Relaxed surfaces of CaCu3Rh4O12 (Im-3)

Miller indices refer to the conventional cell with roughly a = 7.4 Å. A slab's termination, or an adsorbate's site, needn't be the most stable one. Unless it was free, the lattice is the bulk crystal's, which may come from another functional.

A (100) slab (3 Ca, 9 Cu, 36 O and 12 Rh atoms, net moment 4.8 μB), relaxed in r2SCAN with the first 20 atoms held:
60
Lattice="7.387 0 0 0 7.387 0 0 0 24.8653" pbc="T T F"
O 1.398 3.694 11.204
O 5.989 3.694 11.204
O 0 1.235 11.366
O 0 6.152 11.366
Rh 1.847 1.847 11.815
Rh 5.54 1.847 11.815
Rh 1.847 5.54 11.815
Rh 5.54 5.54 11.815
O 3.694 2.458 12.264
O 3.694 4.929 12.264
O 2.296 0 12.426
O 5.091 0 12.426
Ca 0 0 13.662
Cu 3.694 0 13.662
O 1.235 2.296 13.662
O 6.152 2.296 13.662
Cu 0 3.694 13.662
Cu 3.694 3.694 13.662
O 1.235 5.091 13.662
O 6.152 5.091 13.662
O 5.212 0 7.492
O 2.17 7.384 7.489
O 3.671 2.327 7.747
O 3.712 5.055 7.751
Rh 1.904 1.745 8.206
Rh 5.458 1.727 8.211
Rh 5.48 5.64 8.208
Rh 1.924 5.659 8.21
O 1.399 3.681 8.63
O 5.986 3.704 8.631
O 7.351 1.311 8.684
O 0.032 6.08 8.68
Ca 3.689 3.691 9.932
Cu 7.386 3.692 9.912
Cu 0 0 9.982
O 2.214 1.081 10.006
O 4.753 1.532 10.015
O 2.629 5.852 10.014
O 5.166 6.298 10.009
Cu 3.691 7.385 10.051
O 3.694 2.236 14.827
O 2.193 7.37 14.84
O 5.201 7.381 14.847
O 3.702 4.907 15.071
Rh 1.911 1.859 15.53
Rh 1.901 5.516 15.518
Rh 5.453 1.824 15.574
Rh 5.478 5.572 15.562
O 7.366 1.564 16.322
O 7.376 5.854 16.291
O 1.78 3.681 16.368
O 5.63 3.695 16.363
Cu 0.007 3.683 16.643
Cu 0.819 0 17.153
Cu 3.632 0.001 17.349
O 4.778 1.428 17.3
O 4.846 6.021 17.343
O 2.284 1.262 17.405
Ca 3.712 3.919 17.44
O 2.301 6.095 17.415

A (110) slab (2 Ca, 6 Cu, 24 O and 8 Rh atoms, net moment 2 μB), relaxed in r2SCAN with the first 16 atoms held:
40
Lattice="6.3974 0 0 -2.1325 6.0315 0 0 0 24.7169" pbc="T T F"
O 1.52 3.449 10.88
Rh 1.066 1.508 10.995
Cu 4.265 1.508 10.995
Cu 0 4.524 10.995
Rh 3.199 4.524 10.995
O -1.52 5.599 11.11
O -0.612 1.946 11.984
O 2.226 5.96 11.984
O 2.039 1.37 12.733
O 3.653 3.653 12.733
O -0.094 4.59 12.857
Ca 0 0 13.607
Rh 3.199 0 13.607
Rh -1.066 3.016 13.607
Cu 2.132 3.016 13.607
O 4.359 1.442 14.357
O 1.57 0.561 7.463
O 4.26 4.365 7.463
O 4.017 1.683 7.674
Cu -2.093 6.004 8.312
Rh 3.12 0.106 8.424
Rh 5.205 3.055 8.424
Ca 2.175 2.986 8.512
O 0.136 4.427 9.087
O 0.127 1.659 9.179
O 2.743 5.359 9.179
O 2.754 1.07 10.039
O 4.174 3.079 10.039
O 0.614 2.331 14.446
O 2.272 4.675 14.446
O 2.006 0.141 15.262
O 4.8 4.094 15.262
Rh 0.982 1.655 16.215
Cu -0.06 4.566 16.2
Rh 3.032 4.555 16.215
Cu 4.218 1.541 16.265
O 5.744 0.462 16.439
O 2.7 2.615 16.489
O -0.066 2.958 17.068
O 1.455 5.108 17.068

A (310) slab (5 Ca, 15 Cu, 60 O and 20 Rh atoms, net moment 4.8 μB), relaxed in r2SCAN with the first 40 atoms held:
100
Lattice="7.387 0 0 -3.6935 11.6799 0 0 0 28.2586" pbc="T T F"
O 0 0.233 12.127
O 3.694 4.123 12.135
O -1.398 8.172 12.182
O 1.398 8.172 12.182
O 2.458 1.61 12.415
O 4.929 1.61 12.415
Rh 1.847 3.504 12.573
Rh 5.54 3.504 12.573
Cu 0 9.344 12.573
Ca 3.694 9.344 12.573
O -1.235 5.398 12.731
O 1.235 5.398 12.731
O 0 2.885 13.011
O 3.694 6.775 13.019
O -1.398 10.516 12.963
O 1.398 10.516 12.963
Cu 0 1.168 13.741
Cu 3.694 1.168 13.741
Rh -1.847 7.008 13.741
Rh 1.847 7.008 13.741
O 2.296 3.5 14.518
O 5.091 3.5 14.518
O 0 7.241 14.463
O 3.694 11.131 14.471
O -2.458 8.618 14.751
O 2.458 8.618 14.751
Ca 0 4.672 14.909
Cu 3.694 4.672 14.909
Rh -1.847 10.512 14.909
Rh 1.847 10.512 14.909
O 2.458 0.726 15.067
O 4.929 0.726 15.067
O 2.296 5.844 15.299
O 5.091 5.844 15.299
O 0 9.893 15.347
O 0 2.103 15.354
Rh 1.847 2.336 16.077
Rh 5.54 2.336 16.077
Cu 0 8.176 16.077
Cu 3.694 8.176 16.077
O 2.302 5.854 7.556
O 5.085 5.854 7.556
Ca 0 7.058 7.901
Cu 3.694 7.011 7.961
O 0 4.717 8.298
O -2.253 8.145 8.311
O 2.253 8.145 8.311
Rh 1.791 4.834 9.061
Rh 5.596 4.834 9.061
O 0 8.645 9.568
Cu 3.694 11.205 9.569
O 1.29 0.982 9.739
O 6.097 0.982 9.739
O 3.694 4.823 9.751
Cu 0 2.259 10.193
O -1.319 6.277 10.234
O 1.319 6.277 10.234
Rh -1.825 8.217 10.174
Rh 1.825 8.217 10.174
Ca 3.694 2.374 10.397
O -2.383 10.081 10.388
O 2.383 10.081 10.388
O 3.694 -0.001 10.594
O 1.429 3.432 10.551
O 5.958 3.432 10.551
O 3.694 7.595 10.647
Rh 1.928 0.013 11.405
Rh 5.459 0.013 11.405
Cu 3.694 5.845 11.38
Cu 0 5.856 11.462
O 3.694 2.464 16.861
O -2.269 10.53 16.876
O 2.269 10.53 16.876
O -1.249 3.999 17.023
O 1.249 3.999 17.023
O 0 6.54 16.997
Ca 0 11.672 17.133
Cu 0 0.027 17.207
Rh 1.905 5.881 17.204
Rh 5.482 5.881 17.204
O -2.377 7.769 17.284
O 2.377 7.769 17.284
O 1.44 1.155 17.637
O 5.947 1.155 17.637
O 0 9.22 17.741
O 3.694 5.302 17.842
Cu 0 3.633 18.364
Rh -1.904 9.331 18.37
Rh 1.904 9.331 18.37
Cu 3.694 3.564 18.485
O 3.694 9.227 19.22
O 3.694 1.966 19.444
Rh 1.784 1.434 19.502
Rh 5.603 1.434 19.502
O 1.421 3.311 19.496
O 5.966 3.311 19.496
O -1.842 10.926 19.687
O 1.842 10.926 19.687
Cu 3.694 10.918 19.838
O 0 0.989 20.217

A (301) slab (5 Ca, 15 Cu, 60 O and 20 Rh atoms, net moment 6.1 μB), relaxed in r2SCAN with the first 40 atoms held:
100
Lattice="7.387 0 0 3.6935 11.6799 0 0 0 26.9326" pbc="T T F"
O 1.398 0.391 11.243
O 5.989 0.391 11.243
Rh 1.847 2.336 11.247
Rh 5.54 2.336 11.247
Cu 3.694 8.176 11.247
Cu 7.387 8.176 11.247
O 2.296 4.281 11.251
O 5.091 4.281 11.251
O 6.152 9.502 11.689
O 8.622 9.502 11.689
O 7.387 2.774 11.866
O 3.694 6.562 12.182
Cu 0 0 12.415
Ca 3.694 0 12.415
Rh 1.847 5.84 12.415
Rh 5.54 5.84 12.415
O 7.387 5.118 12.647
O 3.694 8.906 12.963
O 2.458 2.178 13.141
O 4.929 2.178 13.141
Cu 3.694 3.504 13.583
Cu 7.387 3.504 13.583
O 5.989 7.399 13.579
O 8.785 7.399 13.579
Rh 5.54 9.344 13.583
Rh 9.234 9.344 13.583
O 5.091 11.289 13.587
O 9.683 11.289 13.587
O 2.458 4.83 14.025
O 4.929 4.83 14.025
O 7.387 9.782 14.202
O 7.387 1.89 14.518
Rh 1.847 1.168 14.751
Rh 5.54 1.168 14.751
Ca 3.694 7.008 14.751
Cu 7.387 7.008 14.751
O 3.694 0.446 14.983
O 7.387 4.234 15.299
O 4.929 9.186 15.477
O 9.845 9.186 15.477
O 7.319 3.881 7.393
Rh 1.749 3.55 7.912
O 3.572 2.738 7.952
Rh 5.53 3.517 7.951
O 7.374 6.643 8.399
O 9.947 11.396 8.511
O 1.509 0.079 8.591
O 2.328 5.163 8.788
O 5.011 5.162 8.777
O 5.845 9.017 8.804
O 8.907 8.989 8.811
Cu 3.519 1.136 8.931
Cu 7.4 1.072 8.956
Rh 5.6 7.167 8.985
Rh 9.147 7.16 8.982
O 5.862 2.142 9.266
O 1.032 2.589 9.444
O 3.685 7.37 9.602
O 7.418 11.159 9.786
Rh 5.535 10.459 9.995
Rh 9.301 10.465 9.99
Cu 3.682 4.759 10.051
Ca 7.389 4.762 10.173
O 3.714 9.863 10.501
O 3.68 1.877 10.697
O 6.171 6.852 10.82
O 8.608 6.852 10.821
Rh 5.528 4.67 15.895
O 5.952 6.636 15.89
O 8.856 6.632 15.874
Cu 3.715 10.486 15.862
Cu 7.38 10.509 15.892
O 2.248 2.7 16.019
O 5.119 2.707 16.003
Rh 1.839 4.691 15.96
O 5.148 11.579 16.258
O 6.288 0.221 16.361
O 3.675 5.229 16.535
O 7.408 8.856 16.765
Rh 9.198 8.125 17.124
Rh 5.59 8.211 17.103
Cu 3.69 2.336 17.208
Ca 7.287 2.585 17.234
O 7.401 11.288 17.589
O 8.538 4.519 17.735
O 3.696 7.752 17.83
O 5.93 4.636 17.862
Rh 1.863 0.103 18.136
Rh 5.523 0.071 18.128
Cu 4.503 6 18.081
Cu 7.338 5.817 18.208
O 2.3 1.883 18.367
O 5.086 1.871 18.369
O 5.488 9.738 18.497
O 9.297 9.711 18.503
O 6.028 7.049 18.727
O 8.605 7.057 18.658
Cu 3.698 9.634 18.709
O 7.396 0.035 18.89
Ca 7.39 8.843 19.263
